Relaxed surfaces of Cu2ZrTe2Se (C2/m)

Miller indices refer to the conventional cell with roughly a = 20.2 Å, b = 4.0 Å, c = 7.3 Å, beta = 98.7°. A slab's termination, or an adsorbate's site, needn't be the most stable one. Unless it was free, the lattice is the bulk crystal's, which may come from another functional.

A (20-1) slab (8 Cu, 4 Se, 8 Te and 4 Zr atoms), relaxed in RPBE:
24
Lattice="4.1003 0 0 2.0501 11.667 0 0 0 25.4213" pbc="T T F"
Se 2.05 7.05 7.512
Te 2.05 3.185 7.657
Zr 4.1 5.404 8.144
Te 4.101 10.583 8.113
Cu 2.05 9.213 9.013
Cu 2.05 1.22 9.443
Cu 4.1 2.936 9.532
Cu 2.05 6.629 9.952
Te 4.1 5.268 10.876
Zr 4.101 10.379 10.908
Te 4.1 0.99 11.304
Se 2.05 8.722 11.424
Se 2.05 3.289 13.997
Te 4.1 11.021 14.117
Zr 4.1 1.632 14.514
Te 4.1 6.743 14.545
Cu 2.05 5.382 15.47
Cu 4.1 9.075 15.89
Cu 2.05 10.79 15.979
Cu 2.05 2.798 16.408
Te 4.1 1.428 17.308
Zr 4.1 6.607 17.277
Te 2.05 8.825 17.764
Se 2.05 4.961 17.909

A (20-1) slab with N added as an adsorbate (16 Cu, 1 N, 8 Se, 16 Te and 8 Zr atoms), relaxed in RPBE with the first 30 atoms held:
49
Lattice="8.2005 0 0 2.0501 11.667 0 0 0 25.4213" pbc="T T F"
Se 2.05 7.05 6.262
Se 6.15 7.05 6.262
Te 2.05 3.185 6.407
Te 6.151 3.185 6.407
Zr 4.1 5.404 6.894
Zr 8.2 5.404 6.894
Te 4.101 10.583 6.863
Te 8.201 10.583 6.863
Cu 2.05 9.213 7.763
Cu 6.151 9.213 7.763
Cu 2.05 1.22 8.193
Cu 6.15 1.22 8.193
Cu 4.1 2.936 8.282
Cu 8.201 2.936 8.282
Cu 2.05 6.629 8.702
Cu 6.15 6.629 8.702
Te 4.1 5.268 9.626
Te 8.201 5.268 9.626
Zr 4.101 10.379 9.658
Zr 8.201 10.379 9.658
Te 4.1 0.99 10.054
Te 8.201 0.99 10.054
Se 2.05 8.722 10.174
Se 6.151 8.722 10.174
Se 2.05 3.289 12.747
Se 6.15 3.289 12.747
Te 4.1 11.021 12.867
Te 8.201 11.021 12.867
Zr 4.1 1.632 13.264
Zr 8.2 1.632 13.264
Te 4.04 6.805 13.539
Te 8.26 6.802 13.537
Cu 2.049 5.256 14.338
Cu 6.151 5.449 14.378
Cu 2.044 10.778 14.516
Cu 6.159 10.765 14.712
Cu 4.075 9.12 14.873
Cu 8.225 9.111 14.87
Cu 2.05 2.634 15.131
Cu 6.146 2.858 15.192
Te 8.159 1.344 16.038
Te 4.141 1.376 16.044
Zr 3.848 6.597 16.335
Zr 8.457 6.597 16.334
Te 6.148 8.918 16.613
Se 2.048 4.535 16.693
Te 2.049 9.413 16.7
Se 6.155 4.987 16.789
N 2.053 7.325 17.097

A (20-1) slab with N added as an adsorbate (16 Cu, 1 N, 8 Se, 16 Te and 8 Zr atoms), relaxed in RPBE with the first 30 atoms held:
49
Lattice="8.2005 0 0 2.0501 11.667 0 0 0 25.4213" pbc="T T F"
Se 2.05 7.05 6.262
Se 6.15 7.05 6.262
Te 2.05 3.185 6.407
Te 6.151 3.185 6.407
Zr 4.1 5.404 6.894
Zr 8.2 5.404 6.894
Te 4.101 10.583 6.863
Te 8.201 10.583 6.863
Cu 2.05 9.213 7.763
Cu 6.151 9.213 7.763
Cu 2.05 1.22 8.193
Cu 6.15 1.22 8.193
Cu 4.1 2.936 8.282
Cu 8.201 2.936 8.282
Cu 2.05 6.629 8.702
Cu 6.15 6.629 8.702
Te 4.1 5.268 9.626
Te 8.201 5.268 9.626
Zr 4.101 10.379 9.658
Zr 8.201 10.379 9.658
Te 4.1 0.99 10.054
Te 8.201 0.99 10.054
Se 2.05 8.722 10.174
Se 6.151 8.722 10.174
Se 2.05 3.289 12.747
Se 6.15 3.289 12.747
Te 4.1 11.021 12.867
Te 8.201 11.021 12.867
Zr 4.1 1.632 13.264
Zr 8.2 1.632 13.264
Te 7.949 6.83 13.216
Te 4.02 6.747 13.298
Cu 1.845 5.696 14.142
Cu 6.02 5.359 14.225
Cu 4.033 9.052 14.662
Cu 8.155 9.094 14.657
Cu 6.105 10.728 14.691
Cu 2.026 10.809 14.678
Cu 2.106 2.714 15.152
Cu 6.164 2.813 15.168
Te 4.17 1.327 16.035
Te 8.202 1.416 16.048
Zr 8.068 6.64 15.99
Zr 3.822 6.493 16.076
N 1.786 5.907 16.248
Te 6.019 8.847 16.531
Te 1.981 8.996 16.508
Se 6.1 4.966 16.653
Se 2.469 4.279 17.009

A (20-1) slab with N added as an adsorbate (16 Cu, 1 N, 8 Se, 16 Te and 8 Zr atoms), relaxed in RPBE with the first 30 atoms held:
49
Lattice="8.2005 0 0 2.0501 11.667 0 0 0 25.4213" pbc="T T F"
Se 2.05 7.05 6.262
Se 6.15 7.05 6.262
Te 2.05 3.185 6.407
Te 6.151 3.185 6.407
Zr 4.1 5.404 6.894
Zr 8.2 5.404 6.894
Te 4.101 10.583 6.863
Te 8.201 10.583 6.863
Cu 2.05 9.213 7.763
Cu 6.151 9.213 7.763
Cu 2.05 1.22 8.193
Cu 6.15 1.22 8.193
Cu 4.1 2.936 8.282
Cu 8.201 2.936 8.282
Cu 2.05 6.629 8.702
Cu 6.15 6.629 8.702
Te 4.1 5.268 9.626
Te 8.201 5.268 9.626
Zr 4.101 10.379 9.658
Zr 8.201 10.379 9.658
Te 4.1 0.99 10.054
Te 8.201 0.99 10.054
Se 2.05 8.722 10.174
Se 6.151 8.722 10.174
Se 2.05 3.289 12.747
Se 6.15 3.289 12.747
Te 4.1 11.021 12.867
Te 8.201 11.021 12.867
Zr 4.1 1.632 13.264
Zr 8.2 1.632 13.264
Te 4.056 6.749 13.255
Te 8.171 6.761 13.292
Cu 2.016 5.385 14.19
Cu 6.118 5.414 14.195
Cu 4.073 9.083 14.643
Cu 8.155 9.068 14.589
Cu 1.994 10.787 14.745
Cu 6.238 10.848 14.772
Cu 6.159 2.809 15.15
Cu 2.035 2.812 15.15
Zr 4.092 6.585 16.026
Zr 8.216 6.594 16.031
Te 8.2 1.435 16.06
Te 4.094 1.48 16.07
N 4.493 8.473 16.537
Te 1.744 8.958 16.636
Se 1.993 4.957 16.657
Se 6.163 4.998 16.651
Te 6.516 9.12 16.764

A (20-1) slab with N added as an adsorbate (16 Cu, 1 N, 8 Se, 16 Te and 8 Zr atoms), relaxed in RPBE with the first 30 atoms held:
49
Lattice="8.2005 0 0 2.0501 11.667 0 0 0 25.4213" pbc="T T F"
Se 2.05 7.05 6.262
Se 6.15 7.05 6.262
Te 2.05 3.185 6.407
Te 6.151 3.185 6.407
Zr 4.1 5.404 6.894
Zr 8.2 5.404 6.894
Te 4.101 10.583 6.863
Te 8.201 10.583 6.863
Cu 2.05 9.213 7.763
Cu 6.151 9.213 7.763
Cu 2.05 1.22 8.193
Cu 6.15 1.22 8.193
Cu 4.1 2.936 8.282
Cu 8.201 2.936 8.282
Cu 2.05 6.629 8.702
Cu 6.15 6.629 8.702
Te 4.1 5.268 9.626
Te 8.201 5.268 9.626
Zr 4.101 10.379 9.658
Zr 8.201 10.379 9.658
Te 4.1 0.99 10.054
Te 8.201 0.99 10.054
Se 2.05 8.722 10.174
Se 6.151 8.722 10.174
Se 2.05 3.289 12.747
Se 6.15 3.289 12.747
Te 4.1 11.021 12.867
Te 8.201 11.021 12.867
Zr 4.1 1.632 13.264
Zr 8.2 1.632 13.264
Te 4.102 7.371 12.932
Te 8.199 6.7 13.306
N 4.099 5.681 14.122
Cu 2.043 5.266 14.261
Cu 6.153 5.268 14.261
Cu 8.198 9.052 14.637
Cu 2.017 10.787 14.724
Cu 6.184 10.796 14.731
Cu 4.102 9.122 14.765
Cu 2.038 2.753 15.177
Cu 6.162 2.759 15.179
Zr 4.098 6.545 15.899
Te 4.101 1.418 16.063
Te 8.2 1.396 16.066
Zr 8.201 6.58 16.051
Te 2.014 8.843 16.515
Te 6.185 8.846 16.517
Se 2.006 4.958 16.739
Se 6.193 4.961 16.74

A (20-1) slab (16 Cu, 8 Se, 16 Te and 8 Zr atoms), relaxed in RPBE with the first 30 atoms held:
48
Lattice="8.2005 0 0 2.0501 11.667 0 0 0 25.4213" pbc="T T F"
Se 2.05 7.05 6.262
Se 6.15 7.05 6.262
Te 2.05 3.185 6.407
Te 6.151 3.185 6.407
Zr 4.1 5.404 6.894
Zr 8.2 5.404 6.894
Te 4.101 10.583 6.863
Te 8.201 10.583 6.863
Cu 2.05 9.213 7.763
Cu 6.151 9.213 7.763
Cu 2.05 1.22 8.193
Cu 6.15 1.22 8.193
Cu 4.1 2.936 8.282
Cu 8.201 2.936 8.282
Cu 2.05 6.629 8.702
Cu 6.15 6.629 8.702
Te 4.1 5.268 9.626
Te 8.201 5.268 9.626
Zr 4.101 10.379 9.658
Zr 8.201 10.379 9.658
Te 4.1 0.99 10.054
Te 8.201 0.99 10.054
Se 2.05 8.722 10.174
Se 6.151 8.722 10.174
Se 2.05 3.289 12.747
Se 6.15 3.289 12.747
Te 4.1 11.021 12.867
Te 8.201 11.021 12.867
Zr 4.1 1.632 13.264
Zr 8.2 1.632 13.264
Te 4.1 6.74 13.29
Te 8.2 6.74 13.29
Cu 2.05 5.376 14.215
Cu 6.15 5.376 14.215
Cu 4.1 9.066 14.623
Cu 8.2 9.066 14.622
Cu 2.05 10.794 14.728
Cu 6.15 10.795 14.728
Cu 2.05 2.792 15.159
Cu 6.15 2.792 15.159
Zr 4.1 6.609 16.022
Zr 8.2 6.609 16.022
Te 4.1 1.426 16.059
Te 8.2 1.425 16.059
Te 2.05 8.823 16.507
Te 6.15 8.823 16.507
Se 2.05 4.965 16.657
Se 6.15 4.965 16.657

A (20-1) slab (8 Cu, 4 Se, 8 Te and 4 Zr atoms), relaxed in r2SCAN:
24
Lattice="4.0411 0 0 2.0205 11.454 0 0 0 25.1559" pbc="T T F"
Se 2.021 6.98 7.535
Te 2.021 3.131 7.636
Zr 4.041 5.333 8.115
Te 4.041 10.398 8.106
Cu 2.021 9.051 9.001
Cu 2.021 1.22 9.402
Cu 4.041 2.903 9.455
Cu 2.021 6.528 9.939
Te 4.041 5.169 10.824
Zr 4.041 10.198 10.875
Te 4.041 1.019 11.194
Se 2.021 8.547 11.383
Se 2.02 3.358 13.773
Te 4.041 10.886 13.962
Zr 4.041 1.706 14.281
Te 4.041 6.735 14.332
Cu 2.02 5.377 15.217
Cu 4.041 9.001 15.7
Cu 2.021 10.684 15.754
Cu 2.02 2.853 16.154
Te 4.041 1.506 17.05
Zr 4.041 6.572 17.041
Te 2.02 8.774 17.52
Se 2.02 4.925 17.621

A (40-1) slab (12 Cu, 6 Se, 12 Te and 6 Zr atoms), relaxed in r2SCAN:
36
Lattice="4.0411 0 0 2.0205 16.3736 0 0 0 28.5618" pbc="T T F"
Te 2.021 8.763 7.448
Cu 4.041 7.405 8.035
Te 2.021 12.767 8.638
Cu 2.021 10.32 9.559
Se 4.041 5.773 9.736
Zr 4.041 14.617 9.92
Zr 2.021 7.423 9.999
Se 2.021 16.361 10.017
Cu 4.041 11.862 10.231
Te 4.041 9.463 11.122
Te 2.021 2.901 11.862
Cu 2.021 15.016 12.056
Cu 4.041 1.32 12.178
Te 4.041 13.427 12.361
Te 2.021 6.917 13.068
Cu 2.021 4.486 13.941
Zr 4.041 8.925 14.217
Se 2.021 16.311 14.178
Zr 2.021 1.653 14.345
Se 2.021 10.64 14.384
Cu 4.041 6.092 14.62
Te 4.041 3.661 15.494
Te 4.041 13.525 16.201
Cu 2.021 9.259 16.383
Cu 2.021 11.936 16.506
Te 4.041 7.678 16.7
Te 2.021 1.115 17.44
Cu 4.041 15.09 18.33
Se 2.021 10.591 18.545
Zr 4.041 3.155 18.563
Zr 4.041 12.335 18.642
Se 2.021 4.805 18.825
Cu 4.041 0.258 19.003
Te 2.021 14.185 19.924
Cu 2.021 3.173 20.527
Te 4.041 1.816 21.113

A (100) slab (8 Cu, 4 Se, 8 Te and 4 Zr atoms), relaxed in r2SCAN:
24
Lattice="4.0411 0 0 0 7.2719 0 0 0 32.9828" pbc="T T F"
Cu 0 1.038 7.829
Te 2.021 2.474 8.174
Se 0 5.986 8.211
Zr 2.021 7.144 9.415
Cu 2.021 2.433 10.794
Te 0 0.854 11.545
Te 2.021 4.92 11.562
Cu 0 3.333 12.271
Zr 0 5.839 13.69
Te 0 3.329 14.878
Se 2.021 7.085 14.886
Cu 2.021 4.767 15.592
Cu 2.021 6.787 17.391
Te 0 0.953 18.105
Se 2.021 4.47 18.097
Zr 0 5.716 19.293
Cu 0 0.949 20.712
Te 0 3.429 21.438
Te 2.021 6.634 21.421
Cu 2.021 1.85 22.189
Zr 2.021 4.41 23.568
Te 2.021 1.808 24.809
Se 0 5.568 24.772
Cu 0 3.244 25.153

A (10-1) slab (12 Cu, 6 Se, 12 Te and 6 Zr atoms), relaxed in r2SCAN:
36
Lattice="4.0411 0 0 0 20.2388 0 0 0 26.2084" pbc="T T F"
Te 0 11.442 7.509
Se 2.021 8.007 8.001
Cu 0 13.858 8.332
Cu 2.021 10.445 8.77
Zr 0 6.608 9.049
Te 2.021 4.366 9.276
Te 2.021 14.445 9.751
Zr 0 12.081 10.27
Cu 2.021 8.292 10.42
Te 2.021 0.55 11.035
Cu 0 4.708 11.074
Se 2.021 10.651 11.195
Se 0 17.406 11.495
Cu 2.021 3.107 11.566
Te 0 7.28 11.68
Cu 0 19.797 12.303
Zr 2.021 15.974 12.46
Te 0 13.708 12.9
Te 0 3.453 13.308
Zr 2.021 1.188 13.748
Cu 0 17.604 13.906
Te 0 9.881 14.528
Cu 2.021 14.055 14.642
Se 0 19.994 14.714
Se 2.021 6.51 15.014
Cu 0 12.454 15.134
Te 2.021 16.611 15.173
Cu 2.021 8.869 15.788
Zr 0 5.08 15.938
Te 2.021 2.717 16.457
Te 2.021 12.795 16.932
Zr 0 10.553 17.159
Cu 2.021 6.716 17.438
Cu 0 3.304 17.877
Se 2.021 9.154 18.207
Te 0 5.72 18.699
